Relaxed surfaces of MnMoO4 (C2/m)

Miller indices refer to the conventional cell with roughly a = 10.5 Å, b = 9.5 Å, c = 7.2 Å, beta = 106.3°. A slab's termination, or an adsorbate's site, needn't be the most stable one. Unless it was free, the lattice is the bulk crystal's, which may come from another functional.

A (110) slab (16 Mn, 16 Mo and 64 O atoms), relaxed in r2SCAN:
96
Lattice="8.9099 0 0 0.123 11.0592 0 0 0 26.8313" pbc="T T F"
O 0.288 4.25 7.528
O 4.804 9.78 7.528
O 6.286 4.144 7.625
O 1.893 9.674 7.625
O 3.262 1.274 7.718
O 6.159 1.394 7.686
O 7.778 6.804 7.718
O 1.766 6.923 7.687
O 3.099 4.32 7.841
O 7.616 9.849 7.841
O 0.418 1.204 7.861
Mn 7.881 2.69 7.93
O 4.934 6.734 7.86
Mn 3.488 8.219 7.93
Mn 4.57 2.862 8.023
Mn 0.176 8.391 8.023
Mo 1.616 5.178 8.231
Mo 6.132 10.707 8.232
Mo 1.882 0.321 8.275
Mo 6.398 5.85 8.275
O 2.053 0.134 10.008
O 8.04 2.646 9.97
O 4.509 3.225 10.038
O 1.351 5.237 9.966
O 6.569 5.664 10.008
O 3.648 8.176 9.969
O 0.115 8.755 10.038
O 5.867 10.767 9.966
Mo 8.281 2.419 11.687
Mo 4.129 3.122 11.743
Mo 3.887 7.949 11.686
Mo 8.646 8.652 11.743
O 3.982 1.339 12.033
O 0.832 1.538 12.032
Mn 1.195 5.435 12.037
O 8.498 6.868 12.033
O 5.348 7.067 12.032
Mn 5.712 10.965 12.037
Mn 2.275 0.06 12.058
O 2.599 3.902 12.052
Mn 6.791 5.59 12.058
O 7.115 9.431 12.052
O 6.921 1.483 12.315
O 2.528 7.013 12.314
O 8.397 4.081 12.46
O 4.004 9.611 12.46
O 5.408 4.085 12.584
O 1.014 9.615 12.584
O 5.435 0.159 14.247
O 1.042 5.689 14.247
O 2.446 0.163 14.371
O 6.962 5.693 14.371
O 3.922 2.762 14.517
O 8.438 8.291 14.516
O 8.244 0.343 14.779
O 1.102 2.707 14.799
O 6.861 2.906 14.798
Mn 8.568 4.184 14.774
Mn 5.255 4.339 14.795
O 3.851 5.873 14.779
O 5.618 8.236 14.8
O 2.468 8.435 14.798
Mn 4.175 9.714 14.774
Mn 0.861 9.869 14.795
Mo 6.714 1.122 15.088
Mo 2.562 1.825 15.145
Mo 2.32 6.652 15.088
Mo 7.079 7.355 15.145
O 6.334 1.019 16.793
O 8.791 4.11 16.823
O 1.941 6.549 16.793
O 4.397 9.64 16.823
O 2.802 1.598 16.862
O 5.099 4.537 16.865
O 7.319 7.128 16.862
O 0.706 10.067 16.865
Mo 0.052 3.924 18.556
Mo 4.834 4.597 18.6
Mo 4.568 9.454 18.556
Mo 0.441 10.126 18.6
Mn 6.274 1.383 18.808
Mn 1.88 6.912 18.808
Mn 2.962 1.555 18.901
Mn 7.479 7.084 18.901
O 1.515 3.04 18.971
O 3.35 5.455 18.991
O 6.032 8.57 18.97
O 7.867 10.984 18.99
O 4.684 2.851 19.145
O 7.581 2.97 19.113
O 0.291 8.38 19.145
O 3.188 8.5 19.114
O 4.557 0.1 19.206
O 0.163 5.63 19.206
O 6.162 5.524 19.303
O 1.768 11.054 19.303

A (010) slab (24 Mn, 24 Mo and 96 O atoms), relaxed in r2SCAN:
144
Lattice="10.4758 0 0 -4.0986 13.6785 0 0 0 30.6332" pbc="T T F"
O 4.694 1.956 7.316
O 3.732 4.884 7.316
O 2.645 8.795 7.316
O 1.683 11.723 7.316
Mn 5.238 0 7.807
Mn 3.189 6.839 7.806
Mo 4.213 3.42 8.233
Mo 2.164 10.259 8.233
O 6.663 0.368 9.161
O 2.837 2.952 9.234
O 5.59 3.888 9.234
O 1.763 6.472 9.16
O 4.614 7.206 9.16
O 0.787 9.791 9.234
O 3.54 10.727 9.234
O -0.286 13.311 9.161
O 1.49 0.314 10.731
Mo 7.511 0.728 10.659
Mn 1.508 2.489 10.715
O 7.842 2.471 10.713
O 0.584 4.368 10.71
Mn 6.919 4.351 10.716
Mo 0.916 6.111 10.659
O 6.936 6.526 10.731
O -0.559 7.153 10.731
Mo 5.462 7.567 10.659
Mn -0.541 9.328 10.716
O 5.794 9.311 10.71
O -1.465 11.208 10.713
Mn 4.869 11.19 10.715
Mo -1.133 12.951 10.659
O 4.887 13.365 10.731
O -0.15 2.083 11.983
O 8.577 4.756 11.983
O -2.2 8.922 11.983
O 6.527 11.595 11.983
O 6.557 0.329 12.063
O 3.019 2.635 12.053
O 5.407 4.205 12.053
O 1.87 6.508 12.063
O 4.507 7.171 12.063
O 0.97 9.473 12.053
O 3.358 11.044 12.053
O -0.18 13.35 12.063
Mn 0 0 12.288
Mn -2.049 6.839 12.288
Mo -1.024 3.42 12.852
Mo -3.074 10.259 12.852
Mo 4.213 3.42 13.057
Mo 2.164 10.259 13.057
Mn 5.238 0 13.608
Mn 3.189 6.839 13.607
O 1.346 0.215 13.87
O 5.086 2.105 13.929
O 8.244 2.685 13.882
O 0.184 4.154 13.881
O 3.341 4.734 13.929
O 7.08 6.626 13.87
O -0.703 7.053 13.87
O 3.036 8.944 13.929
O 6.193 9.525 13.881
O -1.867 10.993 13.882
O 1.291 11.573 13.929
O 5.031 13.464 13.87
O 6.668 0.245 15.317
Mo 2.206 0.662 15.317
O 2.439 2.417 15.317
Mn 6.732 2.48 15.317
Mn 1.696 4.359 15.317
O 5.989 4.423 15.317
Mo 6.221 6.178 15.317
O 1.759 6.594 15.317
O 4.618 7.084 15.317
Mo 0.157 7.5 15.317
O 0.388 9.256 15.317
Mn 4.682 9.319 15.317
Mn -0.354 11.198 15.317
O 3.939 11.261 15.317
Mo 4.171 13.017 15.317
O -0.291 13.433 15.317
O 5.086 2.105 16.705
O 3.341 4.734 16.704
O 3.036 8.944 16.704
O 1.291 11.573 16.705
O 1.346 0.215 16.764
O 8.244 2.685 16.751
O 0.184 4.154 16.752
O 7.08 6.626 16.763
O -0.703 7.053 16.763
O 6.193 9.525 16.752
O -1.867 10.993 16.751
O 5.031 13.464 16.764
Mn 5.238 0 17.026
Mn 3.189 6.839 17.026
Mo 4.213 3.42 17.576
Mo 2.164 10.259 17.576
Mo -1.024 3.42 17.781
Mo -3.074 10.259 17.781
Mn 0 0 18.345
Mn -2.049 6.839 18.345
O 6.557 0.329 18.57
O 3.019 2.635 18.58
O 5.407 4.205 18.58
O 8.577 4.756 18.65
O 1.87 6.508 18.57
O 4.507 7.171 18.57
O -2.2 8.922 18.65
O 0.97 9.473 18.58
O 3.358 11.044 18.58
O -0.18 13.35 18.57
O -0.15 2.083 18.65
O 6.527 11.595 18.65
O 1.49 0.314 19.902
Mn 1.508 2.489 19.918
O 7.842 2.471 19.92
O 0.584 4.368 19.923
Mn 6.919 4.351 19.918
O 6.936 6.526 19.902
O -0.559 7.153 19.902
Mn -0.541 9.328 19.918
O 5.794 9.311 19.923
O -1.465 11.208 19.92
Mn 4.869 11.19 19.918
O 4.887 13.365 19.902
Mo 7.511 0.728 19.974
Mo 0.916 6.111 19.975
Mo 5.462 7.567 19.975
Mo -1.133 12.951 19.974
O 2.837 2.952 21.399
O 5.59 3.888 21.399
O 0.787 9.791 21.399
O 3.54 10.727 21.399
O 6.663 0.368 21.472
O 1.763 6.472 21.473
O 4.614 7.206 21.473
O -0.286 13.311 21.472
Mo 4.213 3.42 22.4
Mo 2.164 10.259 22.4
Mn 5.238 0 22.827
Mn 3.189 6.839 22.827
O 4.694 1.956 23.317
O 3.732 4.884 23.317
O 2.645 8.795 23.317
O 1.683 11.723 23.317
